Relaxed structures: SrZnBiSb

In SrZnBiSb, every Sr atom was replaced by Na, Ca or Ba. Each began in the structure of SrZnBiSb, and the atoms and the lattice relaxed within its symmetry.

SrZnBiSb (I4/mmm), relaxed in r2SCAN (our DFT code):
{"group": "I4/mmm", "cell": {"a": 4.501, "c": 22.968}, "sites": [["Bi", "4c", 0, 0.5, 0], ["Sb", "4e", 0, 0, 0.3207], ["Sr", "4e", 0, 0, 0.1194], ["Zn", "4d", 0, 0.5, 0.25]]}

SrZnBiSb (I4/mmm), relaxed in PBEsol (our DFT code):
{"group": "I4/mmm", "cell": {"a": 4.475, "c": 22.099}, "sites": [["Bi", "4c", 0, 0.5, 0], ["Sb", "4e", 0, 0, 0.3236], ["Sr", "4e", 0, 0, 0.1234], ["Zn", "4d", 0, 0.5, 0.25]]}

SrZnBiSb (I4/mmm), relaxed in LDA (VASP):
{"group": "I4/mmm", "cell": {"a": 4.447, "c": 21.708}, "sites": [["Bi", "4c", 0, 0.5, 0], ["Sb", "4e", 0, 0, 0.324], ["Sr", "4e", 0, 0, 0.1245], ["Zn", "4d", 0, 0.5, 0.25]]}

SrZnBiSb (I4/mmm), relaxed in HSE06 (our DFT code):
{"group": "I4/mmm", "cell": {"a": 4.494, "c": 23.035}, "sites": [["Bi", "4c", 0, 0.5, 0], ["Sb", "4e", 0, 0, 0.3217], ["Sr", "4e", 0, 0, 0.1183], ["Zn", "4d", 0, 0.5, 0.25]]}

NaZnBiSb (I4/mmm), unstable to distortion according to a learned potential, relaxed in PBEsol (our DFT code):
{"group": "I4/mmm", "cell": {"a": 4.346, "c": 22.448}, "sites": [["Bi", "4c", 0, 0.5, 0], ["Na", "4e", 0, 0, 0.1254], ["Sb", "4e", 0, 0, 0.3253], ["Zn", "4d", 0, 0.5, 0.25]]}

NaZnBiSb (I4/mmm), unstable to distortion according to a learned potential, relaxed in HSE06 (our DFT code):
{"group": "I4/mmm", "cell": {"a": 4.337, "c": 24.047}, "sites": [["Bi", "4c", 0, 0.5, 0], ["Na", "4e", 0, 0, 0.1247], ["Sb", "4e", 0, 0, 0.3217], ["Zn", "4d", 0, 0.5, 0.25]]}

NaZnBiSb (I4/mmm), unstable to distortion according to a learned potential, relaxed in LDA (SIESTA) (doubtful: it relaxed to a cell whose proportions differ from the given one's by over 8%):
{"group": "I4/mmm", "cell": {"a": 4.382, "c": 20.279}, "sites": [["Bi", "4c", 0, 0.5, 0], ["Na", "4e", 0, 0, 0.1329], ["Sb", "4e", 0, 0, 0.3333], ["Zn", "4d", 0, 0.5, 0.25]]}

CaZnBiSb (I4/mmm), relaxed in PBEsol (our DFT code):
{"group": "I4/mmm", "cell": {"a": 4.414, "c": 20.965}, "sites": [["Bi", "4c", 0, 0.5, 0], ["Ca", "4e", 0, 0, 0.1243], ["Sb", "4e", 0, 0, 0.3306], ["Zn", "4d", 0, 0.5, 0.25]]}

CaZnBiSb (I4/mmm), relaxed in HSE06 (our DFT code):
{"group": "I4/mmm", "cell": {"a": 4.425, "c": 22.068}, "sites": [["Bi", "4c", 0, 0.5, 0], ["Ca", "4e", 0, 0, 0.1178], ["Sb", "4e", 0, 0, 0.3273], ["Zn", "4d", 0, 0.5, 0.25]]}

CaZnBiSb (I4/mmm), relaxed in LDA (SIESTA):
{"group": "I4/mmm", "cell": {"a": 4.392, "c": 20.454}, "sites": [["Bi", "4c", 0, 0.5, 0], ["Ca", "4e", 0, 0, 0.1265], ["Sb", "4e", 0, 0, 0.3329], ["Zn", "4d", 0, 0.5, 0.25]]}

BaZnBiSb (I4/mmm), relaxed in r2SCAN (our DFT code):
{"group": "I4/mmm", "cell": {"a": 4.572, "c": 24.067}, "sites": [["Ba", "4e", 0, 0, 0.1205], ["Bi", "4c", 0, 0.5, 0], ["Sb", "4e", 0, 0, 0.3152], ["Zn", "4d", 0, 0.5, 0.25]]}

BaZnBiSb (I4/mmm), relaxed in LDA (VASP):
{"group": "I4/mmm", "cell": {"a": 4.503, "c": 22.884}, "sites": [["Ba", "4e", 0, 0, 0.1239], ["Bi", "4c", 0, 0.5, 0], ["Sb", "4e", 0, 0, 0.3177], ["Zn", "4d", 0, 0.5, 0.25]]}

BaZnBiSb (I4/mmm), relaxed in HSE06 (our DFT code):
{"group": "I4/mmm", "cell": {"a": 4.558, "c": 24.143}, "sites": [["Ba", "4e", 0, 0, 0.1191], ["Bi", "4c", 0, 0.5, 0], ["Sb", "4e", 0, 0, 0.3163], ["Zn", "4d", 0, 0.5, 0.25]]}

CaZnBiSb (I4/mmm), held on the lattice of SrZnBiSb, relaxed in r2SCAN (our DFT code):
{"group": "I4/mmm", "cell": {"a": 4.51, "c": 22.866}, "sites": [["Bi", "4c", 0, 0.5, 0], ["Ca", "4e", 0, 0, 0.1163], ["Sb", "4e", 0, 0, 0.3233], ["Zn", "4d", 0, 0.5, 0.25]]}

CaZnBiSb (I4/mmm), held on the lattice of SrZnBiSb, relaxed in PBEsol (our DFT code):
{"group": "I4/mmm", "cell": {"a": 4.482, "c": 22.015}, "sites": [["Bi", "4c", 0, 0.5, 0], ["Ca", "4e", 0, 0, 0.1214], ["Sb", "4e", 0, 0, 0.3265], ["Zn", "4d", 0, 0.5, 0.25]]}

CaZnBiSb (I4/mmm), held on the lattice of SrZnBiSb, relaxed in HSE06 (our DFT code):
{"group": "I4/mmm", "cell": {"a": 4.496, "c": 23.003}, "sites": [["Bi", "4c", 0, 0.5, 0], ["Ca", "4e", 0, 0, 0.1153], ["Sb", "4e", 0, 0, 0.3241], ["Zn", "4d", 0, 0.5, 0.25]]}

CaZnBiSb (I4/mmm), held on the lattice of SrZnBiSb, relaxed in LDA (SIESTA):
{"group": "I4/mmm", "cell": {"a": 4.457, "c": 21.577}, "sites": [["Bi", "4c", 0, 0.5, 0], ["Ca", "4e", 0, 0, 0.124], ["Sb", "4e", 0, 0, 0.3286], ["Zn", "4d", 0, 0.5, 0.25]]}
